Relaxed point defects in LuAlO3 (Pnma)

Each is one defect in a periodic cell, named by the atoms that it adds and removes. Nearby atoms may have rearranged, and its site needn't be the most stable one. Unless it was free, the lattice is the bulk crystal's, which may come from another functional.

One interstitial Sc atom (Al16Lu16O48Sc, charge +3), loosely relaxed in r2SCAN:
81
Lattice="0 0 10.188 -5.3296 -7.3072 5.094 5.3296 -7.3072 5.094" pbc="T T T"
Lu -0.27 -1.833 2.545
O 1.086 -3.315 3.59
O -1.606 -3.194 4.131
O -0.144 -5.502 4.606
Al -5.285 -7.265 5.142
Lu 2.993 -5.564 5.126
Al 0.233 -3.828 5.096
Lu -2.341 -5.453 5.199
O 0.471 -1.836 5.746
O 1.601 -6.992 6.1
O -3.753 -6.916 6.142
O 1.641 -4.135 6.158
O -1.089 -6.949 6.603
O -1.03 -3.872 6.576
O 4.281 -6.997 6.659
O -2.588 -9.139 7.154
O 2.78 -9.14 7.232
Lu -0.46 -9.139 7.597
Al -2.691 -7.279 7.634
Al 2.69 -7.304 7.604
Lu 0.335 -5.51 7.59
Al 2.686 -3.704 7.661
O -2.8 -5.437 8.06
Lu -0.229 -1.832 8.117
O 2.526 -5.552 8.17
O 0.942 -10.641 8.58
O 0.942 -7.637 8.578
O -4.243 -7.659 8.681
O 1.126 -3.372 8.708
O -1.633 -10.677 9.134
O -1.63 -7.602 9.134
O 3.733 -7.779 9.226
O -1.589 -3.312 9.201
O -0.16 -12.808 9.727
Lu 1.803 -9.137 9.733
O -0.16 -5.473 9.729
Lu -2.788 -9.137 10.149
Al -0.115 -11.031 10.187
Al -0.113 -7.251 10.189
Al -5.1 -7.145 10.185
Lu -2.339 -5.408 10.223
Al 0.044 -3.708 10.236
Lu 2.989 -5.516 10.295
O -0.106 -9.141 10.61
O 0.172 -1.833 10.568
Sc 3.96 -9.143 10.748
O 1.557 -11.23 11.155
O 1.561 -7.046 11.151
O -3.689 -6.841 11.249
O 1.575 -4.056 11.238
O -1.107 -11.355 11.711
O 4.3 -7.102 11.67
O -1.108 -6.923 11.708
O -1.05 -3.974 11.754
O -2.517 -9.14 12.311
O 2.797 -9.141 12.327
Lu 0.322 -12.754 12.64
Lu 0.32 -5.529 12.643
Al 2.632 -7.34 12.749
Al -2.642 -3.669 12.7
Al 2.638 -3.691 12.728
Al 2.632 -10.941 12.75
Lu -0.344 -9.134 12.837
Al -2.642 -7.268 12.756
O 2.531 -5.536 13.149
O -2.806 -5.421 13.262
O 1.069 -10.613 13.749
O 1.071 -7.665 13.748
O -4.204 -7.602 13.8
O -1.571 -10.635 14.252
O 3.74 -7.661 14.295
O -1.574 -7.647 14.255
O -0.144 -12.776 14.793
Lu -2.921 -9.141 15.179
Lu 2.295 -9.139 15.235
Al -0.007 -10.969 15.271
Al -0.007 -7.311 15.27
O 0.105 -9.14 15.717
O 1.599 -11.287 16.29
O -1.09 -11.331 16.79
Lu 0.336 -12.773 17.777

One interstitial Sc atom (Al16Lu16O48Sc, charge +1), loosely relaxed in r2SCAN:
81
Lattice="0 0 10.188 -5.3296 -7.3072 5.094 5.3296 -7.3072 5.094" pbc="T T T"
Lu -0.292 -1.867 2.608
O 1.077 -3.341 3.589
O -1.581 -3.368 4.052
Lu -3.419 -5.491 4.392
O -0.132 -5.49 4.804
Al 0.015 -3.638 5.114
Al -0.003 -0.044 5.052
Lu 2.962 -5.489 5.173
O 0.147 -1.834 5.548
O 1.644 -6.987 6.132
O -3.656 -6.93 6.145
Sc -1.808 -5.491 6.144
O 1.643 -3.995 6.133
O 4.293 -6.976 6.65
O -0.923 -7.184 6.783
O -0.924 -3.797 6.781
O -2.536 -9.175 7.194
O 2.845 -9.145 7.151
Lu 0.483 -5.489 7.642
Lu -0.306 -9.184 7.721
Al -2.671 -7.422 7.739
Al 2.715 -7.34 7.656
Lu -0.307 -1.8 7.723
O -2.735 -5.492 8.139
O 2.605 -5.491 8.135
O -4.258 -7.682 8.637
O 1.132 -10.749 8.665
O 1.135 -7.712 8.679
O 1.136 -3.272 8.681
O -1.581 -10.614 9.168
O -1.579 -7.718 9.22
O 3.772 -7.712 9.157
O -1.579 -3.265 9.218
O -0.105 -5.491 9.711
O -0.229 -12.798 9.756
Lu -3.004 -9.173 10.122
Lu 2.395 -9.189 10.121
Al -0.082 -10.927 10.217
Al 0.059 -7.341 10.182
Al 0.059 -3.641 10.182
Lu -2.264 -5.488 10.313
Lu 2.986 -5.49 10.285
O 0.213 -9.181 10.647
O 0.213 -1.8 10.645
O -3.726 -7.032 11.126
O 1.674 -11.362 11.242
O 1.61 -6.96 11.214
O 1.609 -4.021 11.216
O -1.038 -11.312 11.743
O -0.972 -7.041 11.69
O 4.24 -7.001 11.691
O -0.973 -3.94 11.689
O -2.486 -9.144 12.246
O 2.792 -9.114 12.289
Al -2.588 -7.36 12.611
Al -2.588 -3.62 12.613
Lu 0.363 -12.798 12.68
Al 2.656 -7.304 12.735
O -2.588 -5.49 12.707
Lu 0.287 -5.49 12.74
Al 2.656 -3.678 12.736
Al -2.615 -10.949 12.75
Al 2.657 -10.868 12.832
Lu -0.295 -9.114 12.796
O 2.507 -5.491 13.215
O 1.071 -10.606 13.733
O 1.075 -7.639 13.775
O -4.203 -7.539 13.754
O -1.583 -7.614 14.24
O -1.559 -10.577 14.251
O 3.747 -7.674 14.263
O -0.133 -12.798 14.832
Al -0.003 -10.938 15.24
Lu -2.937 -9.1 15.215
Lu 2.325 -9.115 15.214
Al 5.246 -7.361 15.311
Al 0.014 -7.342 15.302
O 0.145 -9.146 15.735
O 1.603 -11.255 16.223
O -1.09 -11.287 16.785
Lu 0.29 -12.797 17.494

One interstitial Sc atom (Al16Lu16O48Sc, charge -1), relaxed in r2SCAN:
81
Lattice="0 0 10.188 -5.3296 -7.3072 5.094 5.3296 -7.3072 5.094" pbc="T T T"
Lu -0.307 -1.795 2.621
O 1.132 -3.22 3.584
O -1.463 -3.254 4.021
O 0.513 -5.479 4.722
Sc -3.704 -5.48 4.806
Lu -1.615 -5.479 4.801
Lu 2.753 -5.479 5.119
Al 0.126 -3.568 5.136
Al 5.133 -7.36 5.162
O 0.176 -1.801 5.623
O 1.623 -7.055 6.205
O 1.622 -3.902 6.206
O -3.996 -7.033 6.259
O -1.019 -6.967 6.613
O -1.018 -3.991 6.613
O 4.165 -6.966 6.682
O -2.522 -9.082 7.122
O 2.809 -9.177 7.205
Al -2.678 -10.911 7.624
Al -2.681 -7.237 7.576
Lu 0.342 -5.479 7.556
Al -2.681 -3.722 7.576
Lu -0.354 -9.127 7.745
Al 2.653 -7.337 7.699
Lu -0.354 -1.831 7.745
O -2.871 -5.479 8.141
O 2.489 -5.48 8.194
O 1.067 -10.698 8.726
O -4.277 -7.655 8.719
O 1.078 -7.713 8.694
O 1.079 -3.246 8.695
O -1.598 -7.615 9.131
O -1.597 -3.345 9.13
O -1.634 -10.526 9.156
O 3.721 -7.699 9.212
O -0.435 -12.787 9.716
O -0.124 -5.48 9.684
Lu 2.301 -9.235 10.09
Lu -2.978 -9.034 10.133
Al 0.001 -7.298 10.182
Al 5.301 -7.329 10.208
Al 0 -3.661 10.182
Al -0.196 -10.906 10.256
Lu -2.323 -5.48 10.274
Lu 2.954 -5.479 10.33
O 0.059 -9.11 10.637
O 0.059 -1.849 10.636
O -3.749 -6.96 11.199
O 1.573 -6.988 11.211
O 1.572 -3.97 11.212
O 1.335 -11.233 11.354
O 4.241 -7.003 11.734
O -1.07 -6.939 11.674
O -1.071 -4.021 11.673
O -1.165 -11.301 11.775
O 2.808 -9.184 12.217
O -2.521 -9.089 12.299
Lu 0.241 -12.787 12.742
Al 2.651 -7.355 12.718
Al -2.629 -7.291 12.712
Lu 0.348 -5.48 12.682
Al -2.63 -3.668 12.712
Al -2.677 -10.93 12.792
Lu -0.307 -9.163 12.809
O -2.81 -5.48 13.041
O 2.568 -5.48 13.109
O 1.054 -10.61 13.814
O 1.13 -7.737 13.771
O -4.263 -7.568 13.819
O -1.465 -7.706 14.21
O -1.608 -10.568 14.304
O 3.695 -7.74 14.251
O -0.2 -12.787 14.883
Lu 2.352 -9.232 15.227
Lu -3.029 -9.032 15.184
Al -0.029 -10.937 15.302
Al 0.126 -7.391 15.324
O 0.176 -9.157 15.811
O 1.58 -11.306 16.294
O -1.09 -11.263 16.827
Lu 0.267 -12.787 17.664

One interstitial Sc atom (Al16Lu16O48Sc, charge -3, atomic moments summing to 1.6 μB), loosely relaxed in r2SCAN:
81
Lattice="0 0 10.188 -5.3296 -7.3072 5.094 5.3296 -7.3072 5.094" pbc="T T T"
Lu -0.169 -1.914 2.597
O 1.172 -3.37 3.598
O -1.395 -3.362 4.012
O -0.14 -5.513 4.656
Al 0.043 -7.285 5.13
Al 0.133 -3.77 5.131
Lu -2.298 -5.447 5.229
Lu 3.111 -5.417 5.156
O 0.35 -1.831 5.557
O 1.803 -6.945 5.769
O -3.686 -6.954 6.082
O 1.672 -4.006 6.102
O 4.4 -6.917 6.508
O -1.1 -3.917 6.6
O -1.058 -6.963 6.686
O 3.121 -9.2 6.948
O -2.592 -9.138 7.175
Al 2.908 -7.371 7.377
Al 2.708 -10.889 7.705
Lu -0.381 -9.115 7.728
Al -2.711 -7.296 7.652
Al 2.664 -3.726 7.655
O 1.309 -7.871 7.772
Lu -0.331 -1.906 7.827
Lu 0.499 -5.864 7.909
O 2.704 -5.547 7.96
O -2.826 -5.461 8.115
O -4.31 -7.587 8.58
O 1.096 -10.543 8.681
O 1.097 -3.455 8.7
O 3.872 -7.694 9.005
O -1.548 -10.625 9.166
O -1.613 -3.305 9.222
O -1.93 -7.572 9.302
O -0.065 -12.762 9.673
Lu 1.591 -8.448 9.768
O -0.375 -5.425 9.836
Al 0.08 -10.934 10.231
Lu -2.868 -9.256 10.246
Al -5.211 -7.271 10.153
Lu 2.918 -5.641 10.201
Al -0.027 -3.685 10.229
Al -0.42 -7.237 10.25
Lu -2.483 -5.37 10.284
Sc 3.578 -9.178 10.58
O 0.217 -1.854 10.626
O -0.14 -9.185 10.876
O 1.594 -4.047 11.226
O 1.544 -11.393 11.293
O -3.783 -6.885 11.285
O 1.479 -6.848 11.415
O 4.224 -7.068 11.636
O -1.062 -11.341 11.726
O -1.21 -6.899 11.821
O -1.059 -4.058 11.757
O -2.552 -9.155 12.392
O 2.697 -9.146 12.515
Lu 0.314 -12.782 12.697
Lu 0.337 -5.49 12.687
Al 2.634 -10.972 12.762
Al -2.7 -7.273 12.811
Al 2.635 -7.306 12.769
Lu -0.367 -9.16 12.955
O 2.595 -5.491 13.24
O -2.866 -5.44 13.296
O 0.998 -7.651 13.737
O 1.042 -10.667 13.819
O -4.236 -7.684 13.762
O 3.821 -7.653 14.231
O -1.6 -10.666 14.289
O -1.62 -7.64 14.332
O -0.11 -12.784 14.869
Lu 2.307 -9.094 15.118
Lu -2.975 -9.18 15.204
Al -5.254 -7.295 15.241
Al -0.039 -10.962 15.338
O 0.118 -9.125 15.705
O 1.547 -11.26 16.386
O -1.07 -11.292 16.845
Lu 0.306 -12.77 17.74
Al -2.633 -10.996 17.824

One interstitial Sc atom (Al16Lu16O48Sc, charge -2, atomic moments summing to 0.8 μB), loosely relaxed in r2SCAN:
81
Lattice="0 0 10.188 -5.3296 -7.3072 5.094 5.3296 -7.3072 5.094" pbc="T T T"
Lu -0.307 -1.791 2.626
O 1.131 -3.221 3.585
O -1.468 -3.234 4.024
Sc -3.722 -5.48 4.776
Lu -1.603 -5.481 4.768
O 0.53 -5.478 4.79
Lu 2.744 -5.478 5.135
Al 0.125 -3.569 5.135
Al 5.128 -7.352 5.168
O 0.174 -1.8 5.62
O 1.629 -7.077 6.214
O 1.629 -3.88 6.215
O -3.995 -7.041 6.256
O -1.015 -6.971 6.615
O -1.015 -3.988 6.613
O 4.163 -6.981 6.699
O -2.524 -9.077 7.129
O 2.811 -9.183 7.204
Lu 0.341 -5.479 7.544
Al -2.677 -10.915 7.627
Al -2.675 -7.233 7.572
Al -2.674 -3.726 7.572
Lu -0.356 -9.141 7.742
Al 2.652 -7.344 7.711
Lu -0.355 -1.82 7.742
O -2.867 -5.48 8.143
O 2.476 -5.48 8.201
O 1.064 -10.696 8.724
O -4.279 -7.656 8.718
O 1.075 -7.723 8.691
O 1.076 -3.237 8.693
O -1.594 -7.619 9.126
O -1.593 -3.341 9.125
O -1.637 -10.526 9.163
O 3.718 -7.707 9.215
O -0.118 -5.48 9.681
O -0.469 -12.787 9.777
Lu 2.296 -9.239 10.095
Lu -2.984 -9.028 10.134
Al 0.006 -7.303 10.177
Al 5.3 -7.313 10.213
Al 0.006 -3.656 10.177
Al -0.2 -10.914 10.262
Lu -2.319 -5.478 10.289
Lu 2.965 -5.479 10.351
O 0.053 -9.118 10.634
O 0.052 -1.842 10.634
O -3.738 -6.979 11.178
O 1.587 -7.02 11.196
O 1.587 -3.938 11.197
O 1.339 -11.224 11.349
O -1.063 -6.951 11.66
O 4.232 -7.016 11.73
O -1.064 -4.01 11.66
O -1.166 -11.285 11.791
O 2.806 -9.189 12.223
O -2.519 -9.083 12.299
Lu 0.25 -12.785 12.717
Al 2.653 -7.351 12.721
Al -2.619 -7.286 12.706
Lu 0.34 -5.479 12.682
Al -2.62 -3.673 12.705
Al -2.678 -10.923 12.805
Lu -0.307 -9.169 12.814
O -2.811 -5.479 12.962
O 2.56 -5.48 13.124
O 1.051 -10.609 13.812
O 1.13 -7.736 13.773
O -4.267 -7.57 13.817
O -1.47 -7.727 14.214
O -1.611 -10.56 14.308
O 3.692 -7.74 14.257
O -0.217 -12.787 14.837
Lu 2.347 -9.241 15.227
Lu -3.034 -9.03 15.189
Al -0.03 -10.953 15.307
Al 0.125 -7.389 15.323
O 0.174 -9.158 15.808
O 1.591 -11.287 16.272
O -1.099 -11.25 16.823
Lu 0.29 -12.787 17.711

One interstitial Sc atom (Al16Lu16O48Sc, atomic moments summing to 0.9 μB), loosely relaxed in r2SCAN:
81
Lattice="0 0 10.188 -5.3296 -7.3072 5.094 5.3296 -7.3072 5.094" pbc="T T T"
Lu -0.301 -1.791 2.621
O 1.143 -3.207 3.586
O -1.454 -3.281 4.021
O 0.442 -5.482 4.618
Sc -3.753 -5.482 4.821
Lu -1.622 -5.479 4.896
Lu 2.752 -5.48 5.118
Al 0.13 -3.558 5.123
Al 5.126 -7.367 5.156
O 0.178 -1.803 5.625
O 1.6 -7.021 6.201
O 1.599 -3.937 6.2
O -3.997 -7.01 6.264
O -1.03 -6.952 6.609
O -1.03 -4.009 6.605
O 4.154 -6.964 6.664
O -2.519 -9.077 7.113
O 2.807 -9.175 7.213
Al -2.674 -10.904 7.628
Al -2.693 -7.248 7.597
Lu 0.338 -5.481 7.589
Al -2.693 -3.71 7.598
Lu -0.35 -9.124 7.745
Al 2.649 -7.332 7.692
Lu -0.349 -1.832 7.747
O -2.866 -5.48 8.132
O 2.493 -5.479 8.195
O 1.071 -10.707 8.729
O -4.272 -7.653 8.727
O 1.077 -7.705 8.694
O 1.078 -3.254 8.694
O -1.595 -7.615 9.138
O -1.594 -3.346 9.135
O -1.632 -10.515 9.154
O 3.727 -7.697 9.207
O -0.455 -12.788 9.675
O -0.118 -5.48 9.713
Lu 2.313 -9.231 10.08
Lu -2.973 -9.033 10.137
Al -0.202 -10.899 10.248
Al 0.001 -7.309 10.182
Al 5.301 -7.334 10.21
Al 0 -3.651 10.181
Lu -2.323 -5.48 10.262
Lu 2.958 -5.48 10.321
O 0.078 -9.116 10.642
O 0.076 -1.845 10.64
O 1.572 -6.976 11.219
O -3.745 -6.945 11.217
O 1.571 -3.981 11.219
O 1.34 -11.261 11.354
O 4.241 -7 11.735
O -1.067 -6.942 11.683
O -1.068 -4.017 11.681
O -1.174 -11.302 11.756
O 2.812 -9.189 12.206
O -2.523 -9.091 12.307
Lu 0.375 -5.479 12.589
Al 2.656 -7.363 12.722
Al -2.629 -7.292 12.716
Al -2.629 -3.667 12.717
Lu 0.221 -12.787 12.755
Al -2.68 -10.935 12.785
Lu -0.302 -9.163 12.811
O -2.763 -5.48 13.091
O 2.552 -5.48 13.114
O 1.059 -10.613 13.818
O 1.143 -7.753 13.774
O -4.257 -7.559 13.823
O 3.697 -7.751 14.249
O -1.454 -7.674 14.211
O -1.601 -10.568 14.298
O -0.19 -12.786 14.906
Lu 2.357 -9.233 15.231
Lu -3.017 -9.035 15.175
Al -0.029 -10.932 15.302
Al 0.13 -7.399 15.312
O 0.178 -9.156 15.812
O 1.583 -11.32 16.311
O -1.09 -11.266 16.827
Lu 0.267 -12.786 17.627

One interstitial Sc atom (Al16Lu16O48Sc, charge +2, atomic moments summing to 1.1 μB), loosely relaxed in r2SCAN:
81
Lattice="0 0 10.188 -5.3296 -7.3072 5.094 5.3296 -7.3072 5.094" pbc="T T T"
Lu -0.303 -1.832 2.605
O 1.083 -3.329 3.55
O -1.605 -3.236 4.11
O -0.158 -5.464 4.639
Al -0.014 -7.296 5.095
Lu 3.016 -5.498 5.141
Al 0.157 -3.724 5.078
Al -5.287 -7.265 5.155
Lu -2.343 -5.433 5.186
O 0.359 -1.832 5.574
O -3.742 -6.9 6.135
O 1.615 -6.949 6.075
O 1.624 -4.061 6.137
O -1.095 -6.932 6.606
O -1.061 -3.853 6.627
O 4.291 -6.967 6.667
O -2.583 -9.139 7.145
O 2.753 -9.139 7.22
Lu -0.484 -9.139 7.616
Al -2.69 -7.279 7.628
Al 2.704 -7.244 7.562
Lu 0.337 -5.469 7.568
O -2.801 -5.455 8.092
O 2.544 -5.502 8.133
Lu -0.227 -1.833 8.073
O 0.937 -10.742 8.508
O 0.935 -7.537 8.506
O -4.248 -7.643 8.643
O 1.133 -3.355 8.711
O -1.624 -10.659 9.14
O -1.625 -7.621 9.141
O 3.724 -7.736 9.204
O -1.568 -3.353 9.252
Lu 1.885 -9.139 9.43
O -0.13 -12.793 9.731
O -0.129 -5.488 9.731
Lu -2.863 -9.14 10.137
Al -0.051 -11.004 10.181
Al -0.051 -7.276 10.181
Al -5.171 -7.249 10.172
Lu -2.313 -5.473 10.236
Al 0.043 -3.708 10.249
Lu 2.986 -5.54 10.28
O 0.019 -9.14 10.546
O 0.177 -1.832 10.618
Sc 3.726 -9.14 10.951
O 1.604 -11.212 11.177
O 1.606 -7.069 11.174
O -3.704 -6.911 11.231
O 1.587 -4.072 11.229
O -1.074 -11.324 11.704
O 4.271 -7.121 11.723
O -1.072 -6.956 11.706
O -1.039 -4.005 11.761
O -2.501 -9.14 12.293
O 2.734 -9.14 12.633
Lu 0.327 -12.755 12.675
Al -2.631 -10.984 12.747
Al -2.631 -7.296 12.748
Lu 0.328 -5.522 12.675
Al -2.626 -3.729 12.657
Al 2.64 -3.693 12.721
Al 2.633 -10.972 12.816
Lu -0.305 -9.14 12.781
Al 2.633 -7.308 12.815
O -2.785 -5.471 13.228
O 2.529 -5.518 13.185
O 1.038 -10.652 13.768
O -4.197 -7.618 13.804
O 1.038 -7.627 13.767
O -1.566 -10.622 14.253
O -1.567 -7.66 14.255
O 3.761 -7.62 14.347
O -0.158 -12.816 14.827
Lu -2.931 -9.142 15.183
Lu 2.303 -9.141 15.19
Al -0.014 -10.984 15.283
O 0.128 -9.14 15.745
O 1.615 -11.332 16.264
O -1.095 -11.347 16.792
Lu 0.337 -12.81 17.757
